Relaxed structures from a DFT study of interstitial H in amorphous Sn-Zn oxide (Sn:Zn = 1:2)

They can include metastable forms and reference structures, such as a clean host or a free molecule. Learned potentials proposed many of the starting structures, and made any amorphous part.

A periodic cell (HO88Sn22Zn44, charge +1), relaxed in r2SCAN:
155
Lattice="12.4303 0 0 0 12.4303 0 0 0 12.4303" pbc="T T T"
Sn 0.1 8.87 0.1
O 11.745 2.845 0.403
O 6.548 11.752 0.442
O 9.89 11.893 0.366
Zn 8.087 0.467 0.512
Zn 11.175 0.935 0.512
Zn 0.351 5.891 0.517
Sn 9.016 5.896 0.532
O 2.075 9.008 0.713
O 2.432 12.079 0.655
O 6.538 2.49 0.774
Sn 6.46 9.68 0.841
O 2.33 5.91 0.944
Zn 4.616 11.829 0.983
Zn 4.667 2.702 1.222
O 7.378 5.273 1.64
O 12.143 10.395 1.595
O 0.197 7.579 1.729
Sn 10.122 10.415 1.727
O 6.801 7.822 1.83
O 8.847 1.518 1.93
Sn 8.007 3.322 1.893
O 9.701 7.048 1.943
Zn 1.687 10.642 1.943
Sn 5.527 6.177 2.021
O 8.179 9.968 1.993
O 4.181 7.74 2.086
O 4.304 0.984 2.168
Zn 2.331 1.087 2.151
O 0.244 4.985 2.244
O 4.515 4.355 2.347
Sn 2.194 7.541 2.286
O 11.756 1.121 2.376
Sn 12.056 3.09 2.42
O 1.661 2.806 2.509
O 9.973 4.057 2.526
Zn 2.495 4.567 2.534
O 5.414 10.45 2.458
H 12.39 5.515 3.04
Zn 11.336 7.668 3.065
Sn 8.368 8.003 3.122
O 1.446 12.106 3.341
O 10.157 9.072 3.431
O 2.154 9.288 3.394
O 10.009 11.696 3.384
Zn 7.019 10.721 3.517
Zn 4.101 9.691 3.588
Zn 8.762 0.805 3.68
O 7.356 3.366 3.794
Sn 11.9 12.197 3.846
O 2.338 6.251 3.869
Zn 5.12 0.715 3.962
Zn 5.434 3.843 4.099
Sn 10.136 5.047 4.245
O 5.512 5.967 4.157
O 11.697 6.256 4.268
O 8.566 6.377 4.335
O 11.83 3.466 4.399
O 6.999 12.394 4.379
O 7.613 9.186 4.522
O 4.167 11.559 4.736
Zn 3.881 6.762 5.036
Zn 2.399 12.358 5.011
O 5.003 2.275 5.068
Zn 1.192 9.465 5.057
O 11.991 10.587 5.091
O 4.345 8.79 5.297
Zn 10.081 9.763 5.303
Zn 7.034 5.861 5.441
O 11.947 0.871 5.523
O 8.823 1.323 5.595
Zn 0.757 6.045 5.574
Zn 7.975 3.092 5.682
Zn 6.24 8.754 5.722
O 2.177 1.6 5.863
Sn 0.58 2.743 5.875
O 9.609 4.292 5.924
O 1.584 4.439 6.24
O 0.939 7.934 6.185
O 2.081 10.783 6.312
Sn 7.624 12.184 6.325
O 9.14 10.956 6.517
Zn 3.954 2.078 6.606
O 6.717 4.287 6.597
O 10.124 8.253 6.558
Sn 4.126 10.667 6.587
Zn 10.419 1.443 6.706
O 6.24 10.631 6.711
O 6.74 7.269 6.789
Zn 0.185 11.503 6.819
O 3.609 6.424 7.028
O 11.82 5.981 7.336
O 11.695 2.85 7.402
Zn 2.567 8.073 7.432
O 4.054 0.109 7.534
Zn 8.622 7.519 7.525
Sn 11.78 7.981 7.659
Sn 10.54 4.51 7.798
Zn 2.771 4.796 7.781
O 7.166 0.713 8.015
O 8.997 3.071 7.979
Zn 5.23 6.873 7.975
O 4.116 9.22 8.008
O 11.895 10.029 8.004
O 3.516 3.066 8.192
Zn 10.083 10.88 8.217
O 0.534 0.22 8.291
O 8.957 5.734 8.307
O 10.06 0.455 8.37
Zn 2.396 0.33 8.495
Sn 7.399 4.498 8.457
Zn 6.576 9.765 8.494
O 1.155 8.014 8.815
Zn 5.424 0.363 8.942
O 7.836 8.515 9.002
Sn 8.612 1.578 9.31
O 6.039 5.742 9.294
Zn 0.961 9.914 9.31
Zn 11.73 1.137 9.39
O 10.646 7.882 9.508
O 5.687 10.976 9.648
O 11.233 4.595 9.759
O 2.518 11.056 9.836
O 7.382 3.182 9.929
O 2.731 4.967 10.01
O 9.514 10.582 10.022
Zn 4.114 9.814 10.103
Sn 3.408 2.9 10.192
Zn 2.107 6.931 10.185
O 2.102 1.377 10.255
O 4.952 1.618 10.291
O 10.281 2.032 10.445
Zn 11.441 6.419 10.383
O 3.704 7.931 10.527
Sn 9.085 8.683 10.606
O 7.791 0.697 10.919
Zn 7.08 11.316 10.939
Zn 6.424 6.506 10.986
O 0.321 10.305 11.142
Zn 10.883 11.194 11.177
O 12.136 0.357 11.291
Zn 6.424 2.257 11.332
Sn 1.582 12.114 11.282
Sn 10.614 3.687 11.441
O 8.324 6.858 11.378
O 0.525 7.18 11.411
O 7.505 9.479 11.589
Zn 3.537 5.322 11.92
O 3.729 3.402 12.09
O 10.92 5.597 12.205
O 4.71 9.966 12.29
O 8.863 3.937 12.41
O 5.176 6.31 12.41
Zn 3.844 8.237 12.428
O 10.45 9.089 12.364

A periodic cell (HO88Sn22Zn44, charge +1), relaxed in HSE06:
155
Lattice="12.4303 0 0 0 12.4303 0 0 0 12.4303" pbc="T T T"
Zn 3.841 8.265 0.008
Sn 0.095 8.863 0.112
O 11.728 2.849 0.4
O 9.904 11.886 0.392
Zn 8.109 0.465 0.503
Zn 11.194 0.929 0.514
Zn 0.345 5.896 0.515
Sn 9.016 5.897 0.527
O 6.568 11.747 0.467
O 2.062 9.001 0.724
O 2.415 12.069 0.66
O 6.542 2.521 0.759
O 2.321 5.917 0.936
Sn 6.476 9.68 0.857
Zn 4.638 11.82 1.013
Zn 4.675 2.708 1.214
O 7.385 5.279 1.631
O 12.13 10.371 1.599
O 0.202 7.579 1.733
Sn 10.123 10.406 1.741
O 6.798 7.827 1.839
O 8.817 1.527 1.94
Sn 8.004 3.331 1.888
O 9.682 7.064 1.92
Zn 1.663 10.636 1.95
Sn 5.533 6.179 2.01
O 8.189 9.959 2.003
Zn 2.327 1.087 2.144
O 4.176 7.72 2.068
O 4.303 0.988 2.168
O 0.228 4.985 2.237
O 4.519 4.37 2.336
Sn 2.195 7.541 2.277
O 11.746 1.133 2.386
Sn 12.059 3.092 2.406
O 1.653 2.814 2.464
O 9.965 4.054 2.529
Zn 2.492 4.575 2.519
O 5.422 10.438 2.47
H 12.38 5.507 3.032
Zn 11.314 7.646 3.044
Sn 8.365 7.999 3.12
O 1.424 12.112 3.336
O 10.148 9.063 3.433
O 2.159 9.28 3.391
O 10.024 11.696 3.379
Zn 7.02 10.704 3.533
Zn 4.099 9.695 3.603
Zn 8.76 0.794 3.682
O 7.359 3.384 3.783
O 2.34 6.261 3.85
Sn 11.895 12.215 3.856
Zn 5.126 0.726 3.972
Zn 5.434 3.848 4.083
O 5.52 5.973 4.143
Sn 10.137 5.03 4.239
O 11.679 6.245 4.258
O 8.586 6.369 4.312
O 11.835 3.465 4.378
O 7.006 12.378 4.398
O 7.595 9.155 4.518
O 4.167 11.568 4.741
Zn 3.881 6.768 5.016
Zn 2.388 12.363 5
O 5.007 2.29 5.07
Zn 1.193 9.475 5.058
O 11.992 10.606 5.09
O 4.34 8.794 5.309
Zn 10.1 9.758 5.312
Zn 7.054 5.859 5.42
O 11.936 0.891 5.514
O 8.816 1.316 5.599
Zn 0.731 6.061 5.577
Zn 7.98 3.091 5.666
Zn 6.231 8.755 5.743
O 2.169 1.641 5.779
Sn 0.567 2.751 5.857
O 9.621 4.293 5.92
O 1.55 4.447 6.232
O 0.935 7.946 6.193
O 2.082 10.807 6.291
Sn 7.633 12.18 6.329
O 9.134 10.953 6.521
Zn 3.922 2.088 6.589
O 6.743 4.293 6.609
O 10.137 8.267 6.589
Sn 4.12 10.697 6.585
Zn 10.415 1.459 6.715
O 6.233 10.643 6.713
O 6.755 7.256 6.782
Zn 0.201 11.502 6.831
O 3.604 6.409 7.024
O 11.7 2.874 7.379
O 11.814 5.996 7.354
Zn 2.586 8.077 7.433
O 4.045 0.123 7.529
Zn 8.632 7.518 7.556
Sn 11.789 7.989 7.67
Sn 10.554 4.512 7.795
Zn 2.717 4.788 7.782
Zn 5.269 6.706 7.911
O 7.19 0.705 8.012
O 9.028 3.056 7.98
O 4.072 9.286 8.001
O 11.908 10.032 8.015
O 3.443 3.048 8.191
Zn 10.085 10.873 8.222
O 0.546 0.269 8.262
O 8.973 5.716 8.302
O 10.07 0.453 8.377
Zn 2.401 0.336 8.529
Sn 7.447 4.464 8.452
Zn 6.559 9.772 8.496
O 1.155 8.008 8.811
Zn 5.434 0.373 8.927
O 7.826 8.527 9.015
Sn 8.632 1.564 9.315
O 6.081 5.683 9.294
Zn 0.955 9.895 9.341
Zn 11.736 1.121 9.405
O 10.63 7.883 9.508
O 5.675 10.987 9.653
O 11.218 4.587 9.763
O 7.44 3.172 9.928
O 2.494 11.069 9.851
O 2.729 4.962 10.014
O 9.533 10.569 10.027
Zn 4.092 9.82 10.079
O 4.973 1.679 10.235
Sn 3.398 2.906 10.186
Zn 2.097 6.936 10.2
O 2.125 1.367 10.296
Zn 11.417 6.418 10.386
O 10.283 2.029 10.456
O 3.678 7.953 10.549
Sn 9.077 8.691 10.607
O 7.792 0.689 10.912
Zn 6.441 6.476 10.982
Zn 7.045 11.315 10.964
O 0.333 10.298 11.171
Zn 10.884 11.16 11.214
O 12.144 0.339 11.293
Zn 6.439 2.267 11.315
Sn 1.58 12.109 11.3
Sn 10.604 3.684 11.44
O 8.333 6.866 11.384
O 0.502 7.19 11.414
O 7.519 9.485 11.61
Zn 3.547 5.307 11.936
O 3.726 3.388 12.076
O 10.909 5.588 12.201
O 4.737 9.973 12.315
O 8.87 3.946 12.415
O 5.193 6.288 12.407
O 10.456 9.1 12.365

A periodic cell (O88Sn22Zn44), relaxed in r2SCAN:
154
Lattice="12.4303 0 0 0 12.4303 0 0 0 12.4303" pbc="T T T"
Sn 0.117 8.859 0.078
O 11.735 2.801 0.377
O 6.558 11.735 0.446
O 9.897 11.869 0.387
Zn 8.108 0.433 0.51
Sn 8.992 5.862 0.524
Zn 11.177 0.911 0.555
Zn 0.314 5.862 0.563
O 2.092 9.014 0.702
O 2.447 12.078 0.652
O 6.505 2.506 0.784
O 2.366 5.976 0.94
Sn 6.477 9.663 0.859
Zn 4.636 11.821 0.996
Zn 4.641 2.732 1.248
O 12.165 10.427 1.546
O 7.341 5.257 1.623
O 0.202 7.62 1.716
Sn 10.153 10.37 1.739
O 8.815 1.5 1.935
Sn 7.989 3.312 1.909
O 9.696 7.05 1.89
O 6.803 7.815 1.859
Zn 1.687 10.643 1.941
Sn 5.507 6.181 2.041
O 8.2 9.951 2.002
O 4.321 0.979 2.168
Zn 2.35 1.079 2.152
O 0.257 5.003 2.236
O 4.183 7.764 2.163
Sn 2.181 7.554 2.289
O 11.723 1.18 2.416
Sn 12.095 3.16 2.384
O 4.456 4.384 2.36
O 9.934 4.06 2.527
Zn 2.358 4.611 2.521
O 5.441 10.451 2.476
O 1.686 2.773 2.568
Zn 11.351 7.487 3.037
Sn 8.401 7.973 3.128
O 1.441 12.114 3.338
O 10.213 9.016 3.405
O 2.156 9.305 3.396
O 10.022 11.674 3.383
Zn 7.055 10.7 3.53
Zn 4.121 9.64 3.562
Zn 8.775 0.786 3.681
O 7.299 3.332 3.793
Sn 11.9 12.223 3.846
O 2.334 6.304 3.908
Zn 5.136 0.711 3.963
Zn 5.385 3.843 4.094
Sn 10.234 5.022 4.25
O 5.518 5.957 4.175
O 8.581 6.326 4.296
O 11.817 3.474 4.398
O 7.008 12.378 4.387
O 11.569 6.412 4.542
O 7.658 9.167 4.534
O 4.167 11.567 4.731
Zn 3.906 6.779 5.042
Zn 2.4 12.366 5.004
O 4.967 2.272 5.064
Zn 1.191 9.464 5.062
O 11.999 10.598 5.084
O 4.374 8.798 5.3
Zn 10.108 9.725 5.278
Zn 7.077 5.838 5.424
Zn 0.838 6.063 5.421
O 11.947 0.876 5.535
O 8.828 1.322 5.592
Zn 7.987 3.102 5.652
Zn 6.271 8.751 5.728
O 2.156 1.584 5.906
Sn 0.578 2.759 5.861
O 9.61 4.292 5.925
O 1.586 4.455 6.21
O 0.976 7.933 6.198
O 2.085 10.793 6.311
Sn 7.644 12.172 6.328
O 9.164 10.948 6.491
Zn 3.943 2.077 6.613
O 6.723 4.278 6.601
O 10.12 8.276 6.605
Sn 4.132 10.673 6.572
Zn 10.419 1.454 6.715
O 6.251 10.625 6.711
O 6.756 7.247 6.78
Zn 0.18 11.507 6.812
O 3.618 6.42 7.032
O 11.706 2.851 7.398
Zn 2.588 8.074 7.45
O 4.058 0.112 7.538
O 11.862 5.965 7.458
Zn 8.627 7.509 7.546
Sn 11.804 7.958 7.649
Sn 10.547 4.506 7.798
Zn 2.734 4.803 7.775
Zn 5.258 6.795 7.95
O 7.167 0.697 8.016
O 9.008 3.053 7.986
O 4.128 9.244 8.007
O 11.905 10.014 7.988
O 3.498 3.075 8.191
Zn 10.088 10.846 8.203
O 0.528 0.179 8.324
O 8.957 5.721 8.32
O 10.056 0.432 8.36
Zn 2.393 0.331 8.491
Sn 7.412 4.47 8.46
Zn 6.531 9.734 8.496
O 1.172 8.026 8.827
Zn 5.423 0.356 8.95
O 7.811 8.501 9.015
Sn 8.612 1.554 9.312
O 6.045 5.706 9.306
Zn 0.969 9.933 9.286
Zn 11.717 1.102 9.411
O 10.645 7.871 9.523
O 5.684 10.971 9.661
O 11.221 4.55 9.766
O 2.533 11.063 9.841
O 7.381 3.154 9.93
O 2.728 4.968 10.007
O 9.517 10.568 10.014
Zn 4.107 9.81 10.108
Sn 3.402 2.907 10.191
Zn 2.095 6.931 10.199
O 2.099 1.379 10.257
O 4.95 1.627 10.285
O 10.268 1.996 10.449
Zn 11.437 6.384 10.368
O 3.702 7.929 10.518
Sn 9.087 8.665 10.607
O 7.783 0.679 10.924
Zn 7.085 11.293 10.943
Zn 6.403 6.515 10.988
O 0.332 10.292 11.121
Zn 10.879 11.168 11.193
O 12.134 0.336 11.314
Zn 6.423 2.245 11.348
Sn 1.582 12.109 11.284
Sn 10.597 3.657 11.445
O 8.298 6.847 11.38
O 0.515 7.137 11.425
O 7.519 9.469 11.603
Zn 3.527 5.326 11.931
O 3.719 3.41 12.09
O 10.876 5.58 12.179
O 4.725 9.943 12.31
O 8.84 3.898 12.411
O 5.153 6.358 12.423
Zn 3.847 8.218 12.429
O 10.465 9.093 12.351

A periodic cell (HO88Sn22Zn44, charge -1), relaxed in r2SCAN:
155
Lattice="12.4303 0 0 0 12.4303 0 0 0 12.4303" pbc="T T T"
O 5.157 6.14 0.046
O 10.585 9.184 0.057
O 11.593 2.836 0.388
Zn 0.447 5.853 0.444
O 6.383 11.768 0.401
O 9.88 11.911 0.388
Zn 8.06 0.427 0.544
Zn 11.209 0.911 0.523
Sn 9.028 5.846 0.62
O 2.524 6.509 0.596
O 2.013 9.191 0.705
O 2.591 12.243 0.688
O 6.432 2.515 0.776
Sn 6.378 9.654 0.785
Zn 4.655 12.118 1.234
Zn 4.633 2.796 1.369
O 7.301 5.283 1.673
O 0.207 7.561 1.666
O 0.83 4.654 1.813
O 6.774 7.839 1.792
Sn 10.092 10.433 1.776
O 8.789 1.571 1.933
Sn 7.88 3.336 1.914
O 9.656 7.155 1.905
Zn 1.7 10.747 1.899
O 8.117 9.995 1.991
O 12.098 10.728 1.993
Sn 5.481 6.239 2.097
O 11.935 1.188 2.313
Sn 12.06 3.191 2.343
Sn 2.222 7.67 2.252
O 9.796 4.285 2.391
O 4.303 4.47 2.408
O 4.212 7.793 2.414
O 5.274 10.499 2.352
Zn 2.348 1.211 2.475
O 4.316 1.182 2.507
Zn 11.313 7.674 2.984
Zn 2.363 4.561 3.111
Sn 8.314 8.036 3.124
O 1.558 2.728 3.428
O 2.11 9.366 3.392
O 9.992 11.753 3.389
O 1.562 12.117 3.404
O 10.103 9.088 3.472
Zn 6.905 10.654 3.474
Zn 4.078 9.709 3.613
Zn 8.804 0.814 3.685
Sn 11.955 12.096 3.677
O 7.034 3.273 3.761
O 2.266 6.397 3.886
Zn 5.302 0.745 4.167
O 11.578 3.56 4.244
Zn 5.259 3.995 4.217
Sn 10.073 5.102 4.218
O 5.519 6.027 4.209
O 7.113 12.322 4.209
O 8.464 6.406 4.32
O 11.555 6.37 4.302
O 7.434 9.135 4.505
O 4.182 11.613 4.788
Zn 3.886 6.904 5.011
Zn 1.144 9.5 5.047
O 11.934 10.618 5.12
Zn 2.412 12.418 5.105
O 12.032 0.9 5.328
H 4.192 3.406 5.265
O 4.297 8.862 5.338
Zn 9.994 9.862 5.338
Sn 0.643 2.723 5.483
Zn 0.658 6.135 5.47
O 8.831 1.382 5.577
Zn 7.766 3.031 5.645
Zn 6.999 5.949 5.561
O 1.578 4.468 5.826
O 5.945 1.436 5.909
O 9.438 4.343 5.871
Zn 6.182 8.762 5.856
O 2.244 1.599 6.141
O 0.884 7.977 6.187
O 2.038 10.815 6.301
Sn 7.428 12.389 6.285
O 8.951 11.041 6.51
Zn 10.49 1.468 6.605
O 6.658 4.314 6.633
O 10.04 8.347 6.64
Sn 4.075 10.712 6.644
Zn 4.278 2.026 6.673
O 6.175 10.685 6.716
Zn 0.144 11.488 6.808
O 3.606 6.43 6.996
O 6.611 7.289 6.961
O 11.75 2.94 7.083
Zn 2.96 4.631 7.157
O 11.798 6.003 7.321
Zn 2.512 8.06 7.415
O 4.004 0.1 7.648
Zn 8.543 7.534 7.573
Sn 10.527 4.482 7.674
Sn 11.738 8.007 7.675
O 9.021 3.056 7.971
O 3.998 9.247 8.007
O 11.866 10.033 8.026
O 3.492 3.107 8.15
Zn 10.006 10.922 8.15
O 7.258 0.514 8.237
Zn 2.254 0.807 8.159
O 0.52 0.115 8.339
O 10.142 0.493 8.31
O 8.967 5.742 8.281
Zn 5.015 6.993 8.356
Zn 6.752 9.963 8.441
Sn 7.417 4.499 8.462
O 1.12 8.005 8.827
Zn 5.386 0.345 9.012
O 7.822 8.584 9.055
Sn 8.655 1.547 9.309
Zn 0.995 9.972 9.283
O 6.067 5.675 9.377
Zn 11.733 1.005 9.468
O 10.627 7.88 9.573
O 11.156 4.529 9.699
O 5.708 10.96 9.688
O 7.474 3.182 9.942
Zn 2.104 6.732 10.035
O 9.591 10.597 10.007
O 2.597 10.908 9.982
O 2.128 1.397 10.14
O 3.859 7.616 10.087
Zn 4.183 9.684 10.07
O 4.987 1.767 10.227
Sn 3.381 2.958 10.206
Zn 11.367 6.338 10.343
O 2.654 4.855 10.361
O 10.3 1.947 10.48
Sn 9.078 8.712 10.624
Zn 7.114 11.369 10.924
O 7.814 0.74 10.997
Zn 6.47 6.345 11.096
O 0.302 10.291 11.13
Zn 10.928 11.165 11.23
Zn 6.459 2.3 11.327
O 0.51 7.08 11.314
Sn 1.74 12.152 11.261
O 12.261 0.34 11.356
Sn 10.502 3.671 11.4
O 8.316 6.904 11.484
O 7.701 9.668 11.707
O 4.82 9.364 12.041
Zn 3.849 7.745 12.105
O 3.551 3.136 12.242
Zn 3.431 5.027 12.243
O 10.892 5.562 12.194
O 8.746 3.947 12.357
Sn 0.177 8.773 12.4

A periodic cell (HO88Sn22Zn44, charge -1), relaxed in HSE06:
155
Lattice="12.4303 0 0 0 12.4303 0 0 0 12.4303" pbc="T T T"
O 5.162 6.147 0.046
O 10.614 9.207 0.104
O 11.554 2.839 0.405
O 6.402 11.757 0.415
O 9.884 11.908 0.41
Zn 8.071 0.442 0.543
Zn 11.213 0.905 0.503
Zn 0.44 5.854 0.45
O 2.528 6.522 0.584
Sn 9.041 5.829 0.658
O 1.997 9.182 0.724
O 2.579 12.224 0.678
O 6.438 2.524 0.76
Sn 6.391 9.651 0.796
Zn 4.662 12.094 1.235
Zn 4.642 2.793 1.363
O 7.266 5.288 1.64
O 0.911 4.6 1.743
O 0.215 7.542 1.679
O 6.77 7.852 1.813
Sn 10.098 10.438 1.798
O 8.769 1.595 1.943
Sn 7.859 3.352 1.909
O 9.64 7.192 1.891
Zn 1.683 10.733 1.91
O 8.13 9.994 1.994
O 12.093 10.715 2.037
Sn 5.484 6.247 2.093
Sn 2.229 7.665 2.243
O 12.032 1.149 2.261
Sn 12.188 3.134 2.31
O 9.692 4.369 2.356
O 4.325 4.475 2.402
O 4.21 7.783 2.4
O 5.283 10.488 2.359
Zn 2.359 1.167 2.467
O 4.324 1.17 2.495
Zn 11.295 7.677 2.977
Zn 2.397 4.57 3.095
Sn 8.314 8.044 3.13
O 1.585 2.717 3.415
O 2.112 9.344 3.394
O 10.012 11.781 3.378
O 1.569 12.099 3.422
O 10.096 9.098 3.485
Zn 6.917 10.649 3.475
Zn 4.076 9.698 3.62
Zn 8.797 0.817 3.689
Sn 11.967 12.099 3.678
O 7.04 3.282 3.756
O 2.27 6.398 3.868
O 11.575 3.559 4.14
Zn 5.304 0.717 4.168
Zn 5.276 4.01 4.217
Sn 10.064 5.094 4.18
O 5.52 6.037 4.199
O 7.12 12.311 4.225
O 8.475 6.415 4.312
O 11.538 6.356 4.28
O 7.428 9.126 4.504
O 4.177 11.603 4.802
Zn 3.883 6.901 5.011
Zn 1.144 9.506 5.049
O 11.94 10.647 5.139
Zn 2.407 12.413 5.123
O 12.006 0.95 5.27
H 4.179 3.44 5.274
O 4.288 8.857 5.347
Zn 10.003 9.874 5.358
Sn 0.623 2.73 5.452
Zn 0.628 6.147 5.469
O 8.823 1.376 5.589
Zn 7.797 3.045 5.636
Zn 7.001 5.962 5.553
O 9.474 4.334 5.841
O 1.544 4.468 5.802
O 5.934 1.423 5.906
Zn 6.17 8.773 5.857
O 2.227 1.622 6.101
O 0.871 7.984 6.196
O 2.046 10.808 6.304
Sn 7.424 12.398 6.291
O 8.937 11.049 6.525
Zn 10.494 1.469 6.608
O 6.683 4.318 6.631
Zn 4.269 2.029 6.662
O 10.054 8.368 6.669
Sn 4.072 10.726 6.654
O 6.165 10.698 6.721
Zn 0.176 11.452 6.851
O 11.743 2.968 7.041
O 3.593 6.41 7.008
O 6.611 7.295 6.954
Zn 2.917 4.611 7.148
O 11.784 6.015 7.33
Zn 2.518 8.057 7.42
O 3.984 0.108 7.647
Zn 8.542 7.541 7.576
Sn 10.529 4.489 7.664
Sn 11.742 8.01 7.688
O 9.038 3.064 7.968
O 3.989 9.27 8.005
Zn 2.245 0.895 8.147
O 11.876 10.028 8.063
O 7.261 0.532 8.23
O 3.417 3.069 8.155
O 8.967 5.735 8.248
Zn 9.997 10.921 8.17
O 0.512 0.197 8.291
O 10.134 0.497 8.321
Zn 5.02 6.953 8.358
Zn 6.729 9.97 8.444
Sn 7.434 4.495 8.45
O 1.114 7.981 8.826
Zn 5.381 0.354 9.002
O 7.802 8.586 9.053
Sn 8.659 1.554 9.304
Zn 0.996 9.917 9.337
O 6.102 5.664 9.381
Zn 11.726 1.003 9.477
O 10.604 7.873 9.58
O 11.128 4.532 9.703
O 5.708 10.975 9.697
O 7.483 3.178 9.915
O 9.588 10.566 10.023
O 2.576 10.902 10.007
Zn 2.106 6.729 10.057
O 3.854 7.625 10.086
Zn 4.179 9.697 10.079
O 2.13 1.39 10.176
O 4.987 1.802 10.2
Sn 3.368 2.95 10.218
O 2.665 4.842 10.356
Zn 11.347 6.338 10.361
O 10.29 1.962 10.483
Sn 9.047 8.691 10.611
Zn 7.112 11.364 10.943
O 7.819 0.741 10.987
Zn 6.506 6.306 11.115
O 0.307 10.275 11.165
O 12.258 0.315 11.34
Zn 6.467 2.302 11.307
O 0.494 7.091 11.322
Zn 10.917 11.112 11.269
Sn 1.731 12.147 11.267
Sn 10.486 3.678 11.403
O 8.343 6.893 11.507
O 7.699 9.647 11.714
Zn 3.881 7.746 12.105
O 4.834 9.376 12.061
O 3.557 3.138 12.239
Zn 3.436 5.031 12.24
O 10.895 5.549 12.211
O 8.737 3.965 12.335
Sn 0.177 8.76 12.425

A periodic cell (O88Sn22Zn44), relaxed in r2SCAN:
154
Lattice="12.4303 0 0 0 12.4303 0 0 0 12.4303" pbc="T T T"
O 5.17 6.137 0.021
Sn 0.166 8.768 0.038
O 10.581 9.176 0.041
O 11.585 2.82 0.385
Zn 0.456 5.844 0.436
O 6.384 11.754 0.381
O 9.85 11.882 0.377
Zn 8.036 0.414 0.527
Zn 11.118 0.92 0.542
Sn 9.062 5.841 0.64
O 2.554 6.487 0.606
O 2.024 9.164 0.734
O 6.475 2.462 0.761
Sn 6.379 9.651 0.774
O 2.588 12.188 0.757
Zn 4.666 12.09 1.236
Zn 4.662 2.75 1.34
O 7.299 5.25 1.678
O 0.216 7.527 1.699
Sn 7.966 3.307 1.828
O 0.897 4.625 1.759
O 6.794 7.831 1.77
Sn 10.084 10.431 1.778
O 8.876 1.546 1.876
O 9.682 7.182 1.897
O 8.115 9.994 1.994
Zn 1.715 10.691 1.965
O 12.098 10.668 1.984
Sn 5.497 6.256 2.052
O 12.004 1.144 2.274
Sn 12.16 3.148 2.316
O 9.806 4.333 2.328
Sn 2.233 7.628 2.27
O 4.227 7.781 2.411
O 5.286 10.479 2.35
Zn 2.352 1.156 2.5
O 4.321 1.162 2.497
O 4.388 4.396 2.479
Zn 11.329 7.706 3.022
Zn 2.408 4.538 3.071
Sn 8.327 8.041 3.113
O 1.591 2.721 3.383
O 2.123 9.309 3.428
O 9.999 11.772 3.377
O 1.565 12.063 3.433
O 10.103 9.102 3.484
Zn 6.912 10.665 3.474
Zn 4.097 9.668 3.61
Zn 8.787 0.833 3.663
O 7.253 3.149 3.746
Sn 11.962 12.084 3.675
O 2.309 6.345 3.886
Zn 5.664 4.091 3.991
Zn 5.241 0.708 4.175
O 11.612 3.549 4.192
Sn 10.119 5.096 4.167
O 5.556 6.027 4.216
O 7.092 12.344 4.206
O 8.492 6.398 4.29
O 11.594 6.366 4.298
O 7.447 9.138 4.493
O 4.178 11.535 4.775
Zn 3.891 6.857 5.046
Zn 1.134 9.493 5.064
O 11.93 10.617 5.133
Zn 2.417 12.38 5.137
O 12.07 0.904 5.311
O 4.327 8.812 5.341
Zn 9.972 9.876 5.344
Sn 0.694 2.713 5.481
Zn 0.671 6.109 5.492
O 8.849 1.353 5.579
Zn 7.073 5.993 5.579
Zn 7.941 3.066 5.712
O 9.492 4.379 5.843
Zn 6.222 8.744 5.848
O 5.8 1.447 5.894
O 2.391 1.67 5.92
O 1.627 4.46 5.853
O 0.888 7.964 6.195
O 2.05 10.784 6.337
Sn 7.402 12.404 6.264
O 8.924 11.042 6.517
Zn 10.538 1.43 6.592
O 6.669 4.309 6.554
O 10.035 8.358 6.644
Sn 4.097 10.62 6.611
O 6.185 10.668 6.706
Zn 4.165 1.834 6.845
Zn 0.145 11.483 6.816
O 11.754 2.946 7.047
O 3.597 6.409 7.023
O 6.627 7.287 6.975
Zn 2.908 4.636 7.287
O 11.803 6.001 7.307
Zn 2.496 8.032 7.432
Zn 8.563 7.529 7.601
Sn 10.538 4.48 7.666
Sn 11.732 8.003 7.664
O 4.021 12.401 7.707
O 8.998 3.057 7.915
O 4.005 9.199 8.022
O 11.877 10.034 8.051
Zn 9.998 10.919 8.147
O 7.248 0.541 8.198
O 3.546 3.118 8.188
O 0.524 0.222 8.252
O 10.151 0.488 8.304
O 8.951 5.717 8.259
Sn 7.38 4.496 8.428
Zn 5.002 7.018 8.371
Zn 6.788 9.941 8.418
Zn 2.354 0.206 8.574
O 1.103 7.97 8.838
Zn 5.447 0.304 9.044
O 7.818 8.552 9.079
Sn 8.662 1.555 9.278
Zn 0.959 9.882 9.347
O 6.055 5.679 9.364
Zn 11.754 1.012 9.463
O 10.627 7.867 9.557
O 11.172 4.542 9.683
O 5.745 10.917 9.688
O 7.442 3.166 9.896
O 9.578 10.578 10.002
O 2.542 10.969 9.95
Zn 2.089 6.707 10.055
O 3.824 7.615 10.109
Zn 4.193 9.681 10.064
O 4.961 1.7 10.243
Sn 3.351 2.893 10.213
O 2.122 1.305 10.274
O 2.615 4.812 10.337
Zn 11.394 6.347 10.343
O 10.305 1.973 10.441
Sn 9.091 8.686 10.635
Zn 7.178 11.333 10.906
O 7.823 0.726 10.958
Zn 6.507 6.329 11.081
O 0.334 10.288 11.19
Zn 10.905 11.157 11.228
Zn 6.451 2.272 11.297
O 0.515 7.103 11.338
O 12.198 0.317 11.366
Sn 10.529 3.679 11.384
Sn 1.661 12.081 11.4
O 8.341 6.88 11.492
O 7.713 9.639 11.716
O 4.803 9.381 12.04
Zn 3.829 7.764 12.116
O 3.601 3.154 12.229
Zn 3.447 5.039 12.171
O 10.914 5.558 12.187
O 8.755 3.954 12.319
